Relaxed structures from a DFT study of these cases, among others:
- an antiparallel bilayer of ZrS2 on GaSe in AbbA BaC stacking; sites lettered from the bottom, anions in capitals, strained to a common lattice
- an antiparallel bilayer of ZrS2 on GaSe in AbbA CbA stacking; sites lettered from the bottom, anions in capitals, strained to a common lattice
- an antiparallel bilayer of ZrS2 on GaSe midway between AbbA BaC and AbbA CbA stacking; sites lettered from the bottom, anions in capitals, strained to a common lattice
- an antiparallel bilayer of ZrS2 on GaSe in AbbA AcB stacking; sites lettered from the bottom, anions in capitals, strained to a common lattice
- an antiparallel bilayer of ZrS2 on GaSe sliding from AbbA BaC to AbbA CbA stacking; sites lettered from the bottom, anions in capitals, strained to a common lattice
- an antiparallel bilayer of ZrS2 on GaSe with its upper layer shifted 1/6 of the cell's long diagonal from AbbA AcB stacking; sites lettered from the bottom, anions in capitals, strained to a common lattice
- an antiparallel bilayer of ZrS2 on GaSe with its upper layer shifted 5/12 of the cell's long diagonal from AbbA AcB stacking; sites lettered from the bottom, anions in capitals, strained to a common lattice
- an antiparallel bilayer of ZrS2 on GaSe with its upper layer shifted 7/12 of the cell's long diagonal from AbbA AcB stacking; sites lettered from the bottom, anions in capitals, strained to a common lattice

They can include metastable forms, forms that only their symmetry keeps from distorting, and reference structures, such as a clean host or a free molecule. Many lattices were held, and may come from another functional.

A free-standing sheet (2 Ga, 2 S, 2 Se and 1 Zr atoms), relaxed in r2SCAN+rVV10:
7
Lattice="3.2172 -1.8574 0 3.2172 1.8574 0 0 0 25" pbc="T T F"
Se 0 0 6.817
Ga 2.145 0 7.996
Ga 2.145 0 10.427
Se 0 0 11.607
S 0 0 15.347
Zr 4.29 0 16.772
S 2.145 0 18.196

A free-standing sheet (2 Ga, 2 S, 2 Se and 1 Zr atoms), relaxed in r2SCAN+rVV10 with the layers' lateral shift held:
7
Lattice="3.2172 -1.8574 0 3.2172 1.8574 0 0 0 25" pbc="T T F"
Se 0.011 0 6.934
Ga 2.156 0 8.113
Ga 2.136 0 10.544
Se 6.421 0 11.723
S 1.077 0 15.218
Zr 5.358 0 16.643
S 3.217 0 18.067

A free-standing sheet (2 Ga, 2 S, 2 Se and 1 Zr atoms), relaxed in r2SCAN+rVV10:
7
Lattice="3.2172 -1.8574 0 3.2172 1.8574 0 0 0 25" pbc="T T F"
Se 0 0 7.089
Ga 2.145 0 8.268
Ga 2.145 0 10.7
Se 0 0 11.878
S 2.145 0 15.099
Zr 0 0 16.525
S 4.29 0 17.948

A free-standing sheet (2 Ga, 2 S, 2 Se and 1 Zr atoms), relaxed in r2SCAN+rVV10 with the layers' lateral shift held:
7
Lattice="3.2172 -1.8574 0 3.2172 1.8574 0 0 0 25" pbc="T T F"
Se 6.431 0 7.064
Ga 2.141 0 8.243
Ga 2.149 0 10.674
Se 0.004 0 11.853
S 2.679 0 15.109
Zr 0.538 0 16.535
S 4.825 0 17.959

A free-standing sheet (2 Ga, 2 S, 2 Se and 1 Zr atoms), relaxed in r2SCAN+rVV10 with the layers' lateral shift held:
7
Lattice="3.2172 -1.8574 0 3.2172 1.8574 0 0 0 25" pbc="T T F"
Se 0 0 7.054
Ga 2.145 0 8.233
Ga 2.146 0 10.665
Se 6.433 0 11.844
S 3.217 0 15.114
Zr 1.073 0 16.54
S 5.361 0 17.964

A free-standing sheet (2 Ga, 2 S, 2 Se and 1 Zr atoms), relaxed in r2SCAN+rVV10 with the layers' lateral shift held:
7
Lattice="3.2172 -1.8574 0 3.2172 1.8574 0 0 0 25" pbc="T T F"
Se 0.005 0 7.089
Ga 2.15 0 8.268
Ga 2.142 0 10.7
Se 6.428 0 11.878
S 3.755 0 15.075
Zr 1.608 0 16.501
S 5.897 0 17.925

A free-standing sheet (2 Ga, 2 S, 2 Se and 1 Zr atoms), relaxed in r2SCAN+rVV10:
7
Lattice="3.2172 -1.8574 0 3.2172 1.8574 0 0 0 25" pbc="T T F"
Se 0 0 7.13
Ga 2.145 0 8.309
Ga 2.145 0 10.74
Se 0 0 11.918
S 4.29 0 15.045
Zr 2.145 0 16.471
S 0 0 17.895

A free-standing sheet (2 Ga, 2 S, 2 Se and 1 Zr atoms), relaxed in r2SCAN+rVV10 with the layers' lateral shift held:
7
Lattice="3.2172 -1.8574 0 3.2172 1.8574 0 0 0 25" pbc="T T F"
Se 6.423 0 6.941
Ga 2.134 0 8.121
Ga 2.153 0 10.552
Se 0.013 0 11.731
S 5.358 0 15.207
Zr 3.221 0 16.632
S 1.073 0 18.056

A free-standing sheet (2 Ga, 2 S, 2 Se and 1 Zr atoms), relaxed in rev-vdW-DF2:
7
Lattice="3.2213 -1.8598 0 3.2213 1.8598 0 0 0 25" pbc="T T F"
Se 0 0 6.817
Ga 2.148 0 8.028
Ga 2.148 0 10.476
Se 0 0 11.689
S 0 0 15.324
Zr 4.295 0 16.753
S 2.148 0 18.181

A free-standing sheet (2 Ga, 2 S, 2 Se and 1 Zr atoms), relaxed in rev-vdW-DF2 with the layers' lateral shift held:
7
Lattice="3.2213 -1.8598 0 3.2213 1.8598 0 0 0 25" pbc="T T F"
Se 0.01 0 6.926
Ga 2.158 0 8.136
Ga 2.139 0 10.585
Se 6.431 0 11.797
S 1.078 0 15.206
Zr 5.364 0 16.635
S 3.222 0 18.063

A free-standing sheet (2 Ga, 2 S, 2 Se and 1 Zr atoms), relaxed in rev-vdW-DF2:
7
Lattice="3.2213 -1.8598 0 3.2213 1.8598 0 0 0 25" pbc="T T F"
Se 0 0 7.078
Ga 2.148 0 8.289
Ga 2.148 0 10.738
Se 0 0 11.95
S 2.148 0 15.091
Zr 0 0 16.521
S 4.295 0 17.948

A free-standing sheet (2 Ga, 2 S, 2 Se and 1 Zr atoms), relaxed in rev-vdW-DF2 with the layers' lateral shift held:
7
Lattice="3.2213 -1.8598 0 3.2213 1.8598 0 0 0 25" pbc="T T F"
Se 6.439 0 7.052
Ga 2.144 0 8.263
Ga 2.151 0 10.711
Se 0.004 0 11.923
S 2.683 0 15.102
Zr 0.54 0 16.533
S 4.831 0 17.96

A free-standing sheet (2 Ga, 2 S, 2 Se and 1 Zr atoms), relaxed in rev-vdW-DF2 with the layers' lateral shift held:
7
Lattice="3.2213 -1.8598 0 3.2213 1.8598 0 0 0 25" pbc="T T F"
Se 0.001 0 7.046
Ga 2.148 0 8.257
Ga 2.148 0 10.705
Se 6.44 0 11.917
S 3.221 0 15.103
Zr 1.075 0 16.534
S 5.368 0 17.961

A free-standing sheet (2 Ga, 2 S, 2 Se and 1 Zr atoms), relaxed in rev-vdW-DF2 with the layers' lateral shift held:
7
Lattice="3.2213 -1.8598 0 3.2213 1.8598 0 0 0 25" pbc="T T F"
Se 0.007 0 7.085
Ga 2.154 0 8.295
Ga 2.143 0 10.744
Se 6.434 0 11.955
S 3.759 0 15.058
Zr 1.611 0 16.49
S 5.905 0 17.917

A free-standing sheet (2 Ga, 2 S, 2 Se and 1 Zr atoms), relaxed in rev-vdW-DF2:
7
Lattice="3.2213 -1.8598 0 3.2213 1.8598 0 0 0 25" pbc="T T F"
Se 0 0 7.125
Ga 2.148 0 8.336
Ga 2.148 0 10.785
Se 0 0 11.995
S 4.295 0 15.027
Zr 2.148 0 16.46
S 0 0 17.887

A free-standing sheet (2 Ga, 2 S, 2 Se and 1 Zr atoms), relaxed in rev-vdW-DF2 with the layers' lateral shift held:
7
Lattice="3.2213 -1.8598 0 3.2213 1.8598 0 0 0 25" pbc="T T F"
Se 6.431 0 6.935
Ga 2.136 0 8.145
Ga 2.157 0 10.594
Se 0.015 0 11.806
S 5.365 0 15.193
Zr 3.226 0 16.623
S 1.073 0 18.051

A free-standing sheet (2 Ga, 2 S, 2 Se and 1 Zr atoms), relaxed in optB86b-vdW:
7
Lattice="3.2155 -1.8564 0 3.2155 1.8564 0 0 0 25" pbc="T T F"
Se 0 0 6.816
Ga 2.144 0 8.029
Ga 2.144 0 10.473
Se 0 0 11.687
S 0 0 15.318
Zr 4.287 0 16.75
S 2.144 0 18.181

A free-standing sheet (2 Ga, 2 S, 2 Se and 1 Zr atoms), relaxed in optB86b-vdW with the layers' lateral shift held:
7
Lattice="3.2155 -1.8564 0 3.2155 1.8564 0 0 0 25" pbc="T T F"
Se 0.011 0 6.925
Ga 2.155 0 8.137
Ga 2.134 0 10.581
Se 6.418 0 11.795
S 1.076 0 15.2
Zr 5.354 0 16.633
S 3.216 0 18.063

A free-standing sheet (2 Ga, 2 S, 2 Se and 1 Zr atoms), relaxed in optB86b-vdW:
7
Lattice="3.2155 -1.8564 0 3.2155 1.8564 0 0 0 25" pbc="T T F"
Se 0 0 7.076
Ga 2.144 0 8.288
Ga 2.144 0 10.733
Se 0 0 11.946
S 2.144 0 15.087
Zr 0 0 16.52
S 4.287 0 17.95

A free-standing sheet (2 Ga, 2 S, 2 Se and 1 Zr atoms), relaxed in optB86b-vdW with the layers' lateral shift held:
7
Lattice="3.2155 -1.8564 0 3.2155 1.8564 0 0 0 25" pbc="T T F"
Se 6.427 0 7.049
Ga 2.14 0 8.261
Ga 2.147 0 10.705
Se 0.004 0 11.919
S 2.678 0 15.099
Zr 0.538 0 16.533
S 4.822 0 17.963

A free-standing sheet (2 Ga, 2 S, 2 Se and 1 Zr atoms), relaxed in optB86b-vdW with the layers' lateral shift held:
7
Lattice="3.2155 -1.8564 0 3.2155 1.8564 0 0 0 25" pbc="T T F"
Se 0.001 0 7.042
Ga 2.144 0 8.254
Ga 2.144 0 10.698
Se 6.429 0 11.912
S 3.215 0 15.101
Zr 1.073 0 16.535
S 5.358 0 17.965

A free-standing sheet (2 Ga, 2 S, 2 Se and 1 Zr atoms), relaxed in optB86b-vdW with the layers' lateral shift held:
7
Lattice="3.2155 -1.8564 0 3.2155 1.8564 0 0 0 25" pbc="T T F"
Se 0.007 0 7.081
Ga 2.15 0 8.294
Ga 2.139 0 10.738
Se 6.423 0 11.951
S 3.753 0 15.055
Zr 1.608 0 16.49
S 5.894 0 17.921

A free-standing sheet (2 Ga, 2 S, 2 Se and 1 Zr atoms), relaxed in optB86b-vdW:
7
Lattice="3.2155 -1.8564 0 3.2155 1.8564 0 0 0 25" pbc="T T F"
Se 0 0 7.121
Ga 2.144 0 8.333
Ga 2.144 0 10.777
Se 0 0 11.989
S 4.287 0 15.026
Zr 2.144 0 16.462
S 0 0 17.892

A free-standing sheet (2 Ga, 2 S, 2 Se and 1 Zr atoms), relaxed in optB86b-vdW with the layers' lateral shift held:
7
Lattice="3.2155 -1.8564 0 3.2155 1.8564 0 0 0 25" pbc="T T F"
Se 6.418 0 6.933
Ga 2.131 0 8.145
Ga 2.153 0 10.589
Se 0.015 0 11.803
S 5.355 0 15.189
Zr 3.22 0 16.622
S 1.072 0 18.052

A free-standing sheet (2 Ga, 2 S, 2 Se and 1 Zr atoms), relaxed in LDA:
7
Lattice="3.1677 -1.8289 0 3.1677 1.8289 0 0 0 25" pbc="T T F"
Se 0 0 6.911
Ga 2.112 0 8.101
Ga 2.112 0 10.503
Se 0 0 11.696
S 0 0 15.23
Zr 4.224 0 16.653
S 2.112 0 18.072

A free-standing sheet (2 Ga, 2 S, 2 Se and 1 Zr atoms), relaxed in LDA with the layers' lateral shift held:
7
Lattice="3.1677 -1.8289 0 3.1677 1.8289 0 0 0 25" pbc="T T F"
Se 0.008 0 7.021
Ga 2.12 0 8.211
Ga 2.105 0 10.613
Se 6.326 0 11.806
S 1.059 0 15.11
Zr 5.275 0 16.533
S 3.17 0 17.952

A free-standing sheet (2 Ga, 2 S, 2 Se and 1 Zr atoms), relaxed in LDA:
7
Lattice="3.1677 -1.8289 0 3.1677 1.8289 0 0 0 25" pbc="T T F"
Se 0 0 7.179
Ga 2.112 0 8.369
Ga 2.112 0 10.772
Se 0 0 11.964
S 2.112 0 14.984
Zr 0 0 16.409
S 4.224 0 17.827

A free-standing sheet (2 Ga, 2 S, 2 Se and 1 Zr atoms), relaxed in LDA with the layers' lateral shift held:
7
Lattice="3.1677 -1.8289 0 3.1677 1.8289 0 0 0 25" pbc="T T F"
Se 6.333 0 7.154
Ga 2.109 0 8.344
Ga 2.115 0 10.746
Se 0.003 0 11.938
S 2.638 0 14.995
Zr 0.531 0 16.42
S 4.75 0 17.838

A free-standing sheet (2 Ga, 2 S, 2 Se and 1 Zr atoms), relaxed in LDA with the layers' lateral shift held:
7
Lattice="3.1677 -1.8289 0 3.1677 1.8289 0 0 0 25" pbc="T T F"
Se 0.001 0 7.15
Ga 2.113 0 8.34
Ga 2.112 0 10.742
Se 6.333 0 11.935
S 3.167 0 14.992
Zr 1.058 0 16.417
S 5.278 0 17.836

A free-standing sheet (2 Ga, 2 S, 2 Se and 1 Zr atoms), relaxed in LDA with the layers' lateral shift held:
7
Lattice="3.1677 -1.8289 0 3.1677 1.8289 0 0 0 25" pbc="T T F"
Se 0.007 0 7.193
Ga 2.118 0 8.383
Ga 2.107 0 10.786
Se 6.327 0 11.978
S 3.697 0 14.94
Zr 1.584 0 16.368
S 5.806 0 17.786

A free-standing sheet (2 Ga, 2 S, 2 Se and 1 Zr atoms), relaxed in LDA:
7
Lattice="3.1677 -1.8289 0 3.1677 1.8289 0 0 0 25" pbc="T T F"
Se 0 0 7.239
Ga 2.112 0 8.43
Ga 2.112 0 10.832
Se 0 0 12.023
S 4.224 0 14.901
Zr 2.112 0 16.33
S 0 0 17.748

A free-standing sheet (2 Ga, 2 S, 2 Se and 1 Zr atoms), relaxed in LDA with the layers' lateral shift held:
7
Lattice="3.1677 -1.8289 0 3.1677 1.8289 0 0 0 25" pbc="T T F"
Se 6.326 0 7.033
Ga 2.102 0 8.223
Ga 2.12 0 10.625
Se 0.011 0 11.818
S 5.277 0 15.093
Zr 3.171 0 16.517
S 1.055 0 17.936

A free-standing sheet (2 Ga, 2 S, 2 Se and 1 Zr atoms), relaxed in r2SCAN+rVV10 with the layers' lateral shift held:
7
Lattice="3.2172 -1.8574 0 3.2172 1.8574 0 0 0 25" pbc="T T F"
Se 3.217 1.845 7.007
Ga 2.144 -0.012 8.186
Ga 2.146 0.01 10.617
Se 3.217 -1.843 11.797
S 3.217 0.461 15.156
Zr 1.073 0.467 16.581
S 5.361 0.465 18.005
